Relaxed crystal structures

ZnBe2S3 (Fdd2), relaxed in r2SCAN:
{"group": "Fdd2", "cell": {"a": 7.148, "b": 21.424, "c": 10.031}, "sites": [["Zn", "16b", 0.0017, 0.1696, 0], ["Be", "8a", 0, 0, 0.0005], ["Be", "8a", 0, 0, 0.4999], ["Be", "16b", 0.0009, 0.1656, 0.4991], ["S", "16b", 0.0018, 0.2576, 0.1332], ["S", "16b", 0.0161, 0.4212, 0.6233], ["S", "16b", 0.0162, 0.0825, 0.6174]]}

Bi4Ta2O11 (P-1), relaxed in r2SCAN:
{"group": "P-1", "cell": {"a": 6.613, "b": 7.668, "c": 9.942, "alpha": 79.01, "beta": 89.57, "gamma": 89.87}, "sites": [["Bi", "2i", 0.0679, 0.0488, 0.3169], ["Bi", "2i", 0.1096, 0.5459, 0.3317], ["Bi", "2i", 0.2491, 0.8732, 0.023], ["Bi", "2i", 0.2644, 0.3749, 0.0196], ["Ta", "2i", 0.4105, 0.2024, 0.6906], ["Ta", "2i", 0.4155, 0.703, 0.6865], ["O", "2i", 0.0408, 0.0875, 0.1049], ["O", "2i", 0.0947, 0.6131, 0.118], ["O", "2i", 0.1316, 0.2576, 0.651], ["O", "2i", 0.1315, 0.6565, 0.673], ["O", "2i", 0.2832, 0.2691, 0.2623], ["O", "2i", 0.2862, 0.8542, 0.2629], ["O", "2i", 0.3428, 0.9464, 0.713], ["O", "2i", 0.3884, 0.1754, 0.8947], ["O", "2i", 0.4123, 0.6335, 0.9014], ["O", "2i", 0.4821, 0.4537, 0.685], ["O", "2i", 0.4941, 0.7823, 0.4998]]}

Ba6SbP3 (P21/m), relaxed in r2SCAN:
{"group": "P2_1/m", "cell": {"a": 12.999, "b": 4.863, "c": 13.409, "beta": 107.18}, "sites": [["Ba", "2e", 0.0323, 0.25, 0.3983], ["Ba", "2e", 0.1018, 0.25, 0.9419], ["Ba", "2e", 0.3791, 0.25, 0.5447], ["Ba", "2e", 0.5788, 0.25, 0.9104], ["Ba", "2e", 0.6993, 0.25, 0.2415], ["Ba", "2e", 0.7776, 0.25, 0.7267], ["Sb", "2e", 0.4414, 0.25, 0.3013], ["P", "2e", 0.0478, 0.25, 0.1693], ["P", "2e", 0.3371, 0.25, 0.912], ["P", "2e", 0.8164, 0.25, 0.4941]]}

Ba6SbP3 (I-42d), relaxed in r2SCAN:
{"group": "I-42d", "cell": {"a": 10.028, "c": 30.15}, "sites": [["Ba", "16e", 0.0699, 0.821, 0.8876], ["Ba", "16e", 0.0844, 0.8334, 0.2301], ["Ba", "16e", 0.0623, 0.8207, 0.5622], ["Sb", "8c", 0, 0, 0.3345], ["P", "8d", 0.8831, 0.25, 0.125], ["P", "16e", 0.8648, 0.2617, 0.4618]]}

RbInO2 (R-3m), relaxed in r2SCAN:
{"group": "R-3m", "cell": {"a": 3.346, "c": 19.199}, "sites": [["Rb", "3a", 0, 0, 0], ["In", "3b", 0, 0, 0.5], ["O", "6c", 0, 0, 0.225]]}
